Relaxed structures from a DFT study of Ta(NMe2)5 adsorbed on bare amorphous InGaZnO4

They can include metastable forms and reference structures, such as a clean host or a free molecule. Learned potentials proposed many of the starting structures, and made any amorphous part.

A slab (C10Ga12H36In12N5O51TaZn12), relaxed in r2SCAN+rVV10 with the first 49 atoms held:
139
Lattice="10.829 0 0 0.3179 10.7511 0 0 0 35" pbc="T T F"
H 6.159 1.301 5.038
H 9.985 6.903 5
O 6.706 1.677 5.732
H 1.831 8.44 5.737
O 10.09 6.826 5.95
O 8.868 9.608 6.05
H 6.772 5.285 6.134
O 2.513 8.651 6.381
H 3.297 10.146 6.561
Zn 3.717 7.121 6.902
Zn 6.086 3.032 7.03
O 6.423 4.947 6.963
O 2.601 5.678 7.016
In 7.698 0.346 7.124
Zn 0.766 6.134 7.088
Ga 9.493 8.29 7.071
O 3.888 10.652 7.162
O 5.386 7.717 7.442
O 4.489 2.702 8.114
O 0.259 7.92 8.051
O 1.716 3.176 8.243
Zn 1.709 9.127 8.236
Ga 4.83 9.322 8.173
O 7.258 2.042 8.269
In 2.622 1.39 8.402
H 9.552 5.044 8.396
O 10.501 5.272 8.447
O 6.345 10.305 8.376
O 8.415 7.617 8.45
In 3.377 4.463 8.578
In 6.727 6.307 8.645
O 9.246 10.389 8.787
O 0.994 0.127 8.881
O 3.435 8.629 9.243
In 5.629 1.426 9.6
O 8.09 4.944 9.619
O 4.987 5.459 9.582
Ga 10.218 0.599 9.681
O 9.913 2.411 9.734
Zn 8.079 2.971 9.749
In 10.23 7.105 9.838
In 7.68 9.351 9.783
In 0.573 3.853 9.89
O 3.678 0.929 10.12
O 2.184 5.177 10.183
Zn 4.381 7.154 10.381
O 6.287 7.765 10.385
O 6.467 2.804 10.964
Zn 2.419 8.977 10.968
O 6.581 0.099 10.931
O 0.566 8.48 10.923
O 10.422 5.542 11.199
Zn 5.725 4.58 11.287
O 1.519 2.476 11.414
Ga 8.694 4.993 11.439
O 8.749 8.315 11.394
O 10.005 0.33 11.519
Ga 2.947 1.286 11.802
O 3.215 7.314 11.911
Ga 10.209 9.32 12.068
In 2.423 5.361 12.218
O 7.166 5.695 12.164
Ga 7.079 7.549 12.204
O 9.042 3.4 12.318
O 2.882 10.271 12.272
In 6.459 1.251 12.582
O 4.325 4.605 12.643
In 10.695 2.025 12.653
O 4.39 1.72 12.882
O 5.789 8.574 13.136
Zn 3.918 8.573 13.27
O 1.301 4.596 13.778
O 10.753 9.564 13.817
Ga 4.771 3.297 13.864
O 7.66 10.669 13.852
O 1.466 1.5 14
O 6.598 2.907 13.968
O 7.966 7.66 14.015
Zn 1.878 10.407 13.984
Ga 8.358 3.315 14.072
O 9.479 1.88 14.416
Ga 6.956 9.144 14.544
O 2.571 8.754 14.636
Zn 9.071 0.032 14.737
Zn 0.887 8.037 14.687
O 8.982 4.852 14.869
Ga 10.863 4.948 15.12
In 2.068 3.03 15.234
Ga 8.742 6.71 15.317
H 4.539 10.566 15.267
O 10.616 6.769 15.367
O 4.018 3.301 15.482
H 5.003 7.474 15.472
H 5.639 0.622 15.956
O 8.71 9.487 16.043
C 5.251 10.556 16.106
N 5.963 9.257 16.201
C 4.973 8.156 16.331
O 0.641 3.848 16.392
H 3.959 8.55 16.374
H 6.276 5.983 16.454
H 7.459 2.038 16.644
H 4.364 0.01 17.018
H 8.928 1.101 17.016
N 8.132 6.807 17.132
H 10.845 8.707 17.132
H 5.16 7.567 17.221
H 7.338 4.835 17.259
C 6.989 5.874 17.269
C 8.012 1.514 17.44
H 9.457 5.219 17.7
Ta 7.86 9.306 17.719
H 10.107 6.843 17.943
C 9.204 6.245 17.996
H 0.62 10.112 18.038
N 7.194 0.484 18.064
C 10.924 9.148 18.126
H 8.314 2.266 18.18
H 6.463 6.048 18.213
H 5.542 1.777 18.29
H 4.717 9.334 18.604
H 0.724 8.49 18.742
N 9.609 9.33 18.7
C 6.175 1.107 18.887
H 8.861 6.216 19.032
N 6.613 8.641 19.219
H 5.546 0.362 19.364
H 4.69 7.756 19.403
C 5.178 8.743 19.392
H 6.642 1.717 19.673
H 9.887 0.21 19.894
C 9.703 9.988 19.992
H 8.236 7.821 20.299
H 6.742 6.876 20.394
C 7.151 7.897 20.35
H 4.942 9.219 20.355
H 8.714 10.162 20.416
H 10.28 9.385 20.706
H 6.886 8.387 21.299

A slab (C10Ga12H36In12N5O51TaZn12), relaxed in r2SCAN+rVV10 with the first 49 atoms held:
139
Lattice="10.829 0 0 0.3179 10.7511 0 0 0 35" pbc="T T F"
H 6.159 1.301 5.038
H 9.985 6.903 5
O 6.706 1.677 5.732
H 1.831 8.44 5.737
O 10.09 6.826 5.95
O 8.868 9.608 6.05
H 6.772 5.285 6.134
O 2.513 8.651 6.381
H 3.297 10.146 6.561
Zn 3.717 7.121 6.902
Zn 6.086 3.032 7.03
O 6.423 4.947 6.963
O 2.601 5.678 7.016
In 7.698 0.346 7.124
Zn 0.766 6.134 7.088
Ga 9.493 8.29 7.071
O 3.888 10.652 7.162
O 5.386 7.717 7.442
O 4.489 2.702 8.114
O 0.259 7.92 8.051
O 1.716 3.176 8.243
Zn 1.709 9.127 8.236
Ga 4.83 9.322 8.173
O 7.258 2.042 8.269
In 2.622 1.39 8.402
H 9.552 5.044 8.396
O 10.501 5.272 8.447
O 6.345 10.305 8.376
O 8.415 7.617 8.45
In 3.377 4.463 8.578
In 6.727 6.307 8.645
O 9.246 10.389 8.787
O 0.994 0.127 8.881
O 3.435 8.629 9.243
In 5.629 1.426 9.6
O 8.09 4.944 9.619
O 4.987 5.459 9.582
Ga 10.218 0.599 9.681
O 9.913 2.411 9.734
Zn 8.079 2.971 9.749
In 10.23 7.105 9.838
In 7.68 9.351 9.783
In 0.573 3.853 9.89
O 3.678 0.929 10.12
O 2.184 5.177 10.183
Zn 4.381 7.154 10.381
O 6.287 7.765 10.385
O 6.467 2.804 10.964
Zn 2.419 8.977 10.968
O 0.566 8.487 10.927
O 6.6 0.1 10.957
O 10.424 5.547 11.199
Zn 5.713 4.573 11.295
O 1.52 2.468 11.419
Ga 8.691 5.004 11.428
O 8.765 8.316 11.358
O 9.998 0.34 11.524
Ga 2.949 1.277 11.806
O 3.203 7.29 11.901
Ga 10.21 9.328 12.081
In 2.395 5.338 12.225
O 7.161 5.698 12.168
Ga 7.102 7.549 12.164
O 9.03 3.438 12.332
O 2.877 10.264 12.272
In 6.504 1.24 12.614
O 4.299 4.575 12.636
In 10.685 2.046 12.665
O 4.409 1.68 12.88
O 5.777 8.596 13.05
Zn 3.908 8.562 13.234
O 1.24 4.519 13.749
O 10.713 9.552 13.838
Ga 4.745 3.266 13.857
O 8.018 7.75 13.928
O 1.44 1.467 14.008
O 6.58 2.913 13.957
Zn 1.853 10.376 13.976
O 7.671 10.702 14.031
Ga 8.325 3.369 14.08
O 9.456 1.951 14.406
Ga 6.872 9.132 14.46
O 2.596 8.723 14.613
Zn 0.913 8.014 14.657
Zn 9.101 0.101 14.907
O 8.894 4.897 14.961
Ga 10.817 4.897 15.114
In 2.039 2.995 15.24
Ga 8.769 6.775 15.245
O 10.634 6.717 15.263
O 3.99 3.26 15.472
H 4.764 7.53 15.453
H 5.054 0.294 15.719
H 4.124 9.78 15.658
N 6.067 9.078 16.186
C 5.016 10.128 16.188
C 5.39 7.762 16.324
H 6.954 1.154 16.395
O 0.612 3.819 16.39
H 0.878 9.964 16.37
H 6.121 6.967 16.457
H 10.688 8.508 16.671
O 8.336 7.672 16.758
N 9.649 10.354 16.821
C 10.868 9.545 16.953
H 10.649 1.255 17.122
H 4.733 7.771 17.193
H 4.717 10.37 17.21
H 8.964 1.658 17.298
C 6.634 1.374 17.415
H 5.573 1.652 17.38
C 9.687 0.876 17.49
H 7.171 2.268 17.759
Ta 7.859 9.13 17.905
H 0.374 9.531 17.996
H 10.021 6.91 18.233
N 6.864 0.251 18.31
H 9.774 0.728 18.575
N 6.446 8.307 19.098
H 4.939 9.772 19.118
C 10.1 7.414 19.194
H 4.342 8.108 19.2
N 9.259 8.599 19.231
H 5.86 6.291 19.289
H 7.604 6.552 19.272
H 0.323 7.672 19.37
C 5.148 8.784 19.52
C 6.661 6.968 19.621
C 6.514 0.673 19.66
H 5.512 1.126 19.679
H 7.218 1.437 20.022
H 9.807 6.708 19.984
H 6.836 10.591 20.36
C 9.329 9.208 20.546
H 5.087 8.841 20.618
H 8.85 10.184 20.564
H 6.659 6.958 20.721
H 10.376 9.354 20.843
H 8.855 8.572 21.309

A slab (C10Ga12H36In12N5O51TaZn12), relaxed in r2SCAN+rVV10 with the first 49 atoms held:
139
Lattice="10.829 0 0 0.3179 10.7511 0 0 0 35" pbc="T T F"
H 6.159 1.301 5.038
H 9.985 6.903 5
O 6.706 1.677 5.732
H 1.831 8.44 5.737
O 10.09 6.826 5.95
O 8.868 9.608 6.05
H 6.772 5.285 6.134
O 2.513 8.651 6.381
H 3.297 10.146 6.561
Zn 3.717 7.121 6.902
Zn 6.086 3.032 7.03
O 6.423 4.947 6.963
O 2.601 5.678 7.016
In 7.698 0.346 7.124
Zn 0.766 6.134 7.088
Ga 9.493 8.29 7.071
O 3.888 10.652 7.162
O 5.386 7.717 7.442
O 4.489 2.702 8.114
O 0.259 7.92 8.051
O 1.716 3.176 8.243
Zn 1.709 9.127 8.236
Ga 4.83 9.322 8.173
O 7.258 2.042 8.269
In 2.622 1.39 8.402
H 9.552 5.044 8.396
O 10.501 5.272 8.447
O 6.345 10.305 8.376
O 8.415 7.617 8.45
In 3.377 4.463 8.578
In 6.727 6.307 8.645
O 9.246 10.389 8.787
O 0.994 0.127 8.881
O 3.435 8.629 9.243
In 5.629 1.426 9.6
O 8.09 4.944 9.619
O 4.987 5.459 9.582
Ga 10.218 0.599 9.681
O 9.913 2.411 9.734
Zn 8.079 2.971 9.749
In 10.23 7.105 9.838
In 7.68 9.351 9.783
In 0.573 3.853 9.89
O 3.678 0.929 10.12
O 2.184 5.177 10.183
Zn 4.381 7.154 10.381
O 6.287 7.765 10.385
O 6.467 2.804 10.964
Zn 2.419 8.977 10.968
O 0.566 8.488 10.927
O 6.6 0.1 10.957
O 10.423 5.547 11.198
Zn 5.712 4.572 11.295
O 1.521 2.469 11.42
Ga 8.69 5.004 11.428
O 8.765 8.316 11.358
O 9.998 0.341 11.524
Ga 2.95 1.277 11.806
O 3.203 7.289 11.9
Ga 10.21 9.329 12.08
In 2.394 5.337 12.225
O 7.16 5.698 12.168
Ga 7.102 7.549 12.164
O 9.03 3.44 12.334
O 2.876 10.264 12.271
In 6.507 1.241 12.614
O 4.297 4.574 12.635
In 10.684 2.047 12.666
O 4.41 1.679 12.88
O 5.777 8.597 13.049
Zn 3.908 8.561 13.234
O 1.238 4.521 13.751
O 10.713 9.551 13.838
Ga 4.745 3.266 13.857
O 8.016 7.749 13.927
O 1.438 1.466 14.01
O 6.58 2.913 13.958
Zn 1.854 10.375 13.976
O 7.679 10.7 14.026
Ga 8.325 3.371 14.082
O 9.457 1.955 14.408
Ga 6.873 9.133 14.457
O 2.596 8.721 14.612
Zn 0.912 8.012 14.655
Zn 9.107 0.103 14.907
O 8.891 4.901 14.966
Ga 10.814 4.899 15.117
In 2.037 2.997 15.241
Ga 8.767 6.78 15.248
O 10.632 6.719 15.267
O 3.988 3.259 15.471
H 4.752 7.544 15.471
H 5.047 0.303 15.689
H 4.118 9.788 15.655
N 6.063 9.094 16.182
C 5.013 10.145 16.174
H 6.969 1.15 16.329
C 5.386 7.78 16.335
O 0.61 3.82 16.391
H 0.891 9.956 16.373
H 6.116 6.986 16.469
H 10.69 8.506 16.667
O 8.33 7.691 16.752
N 9.664 10.357 16.821
C 10.877 9.54 16.953
H 10.67 1.253 17.122
H 4.737 7.797 17.21
H 4.721 10.403 17.194
C 6.655 1.398 17.345
H 5.597 1.684 17.308
H 8.987 1.661 17.31
C 9.709 0.876 17.493
H 7.201 2.295 17.665
Ta 7.858 9.16 17.892
H 0.379 9.521 17.996
H 10.015 6.931 18.219
N 6.88 0.294 18.266
H 9.802 0.72 18.576
N 6.434 8.38 19.103
H 4.967 9.884 19.117
C 10.08 7.421 19.187
H 4.325 8.237 19.188
N 9.241 8.607 19.228
H 5.814 6.373 19.292
H 7.562 6.61 19.317
H 0.3 7.672 19.385
C 5.147 8.89 19.517
C 6.557 0.758 19.609
H 5.574 1.25 19.626
C 6.616 7.041 19.639
H 7.293 1.502 19.95
H 9.772 6.705 19.963
H 6.852 10.691 20.326
H 5.08 8.944 20.614
C 9.288 9.192 20.556
H 8.806 10.167 20.584
H 6.586 7.039 20.739
H 10.329 9.334 20.873
H 8.802 8.541 21.297
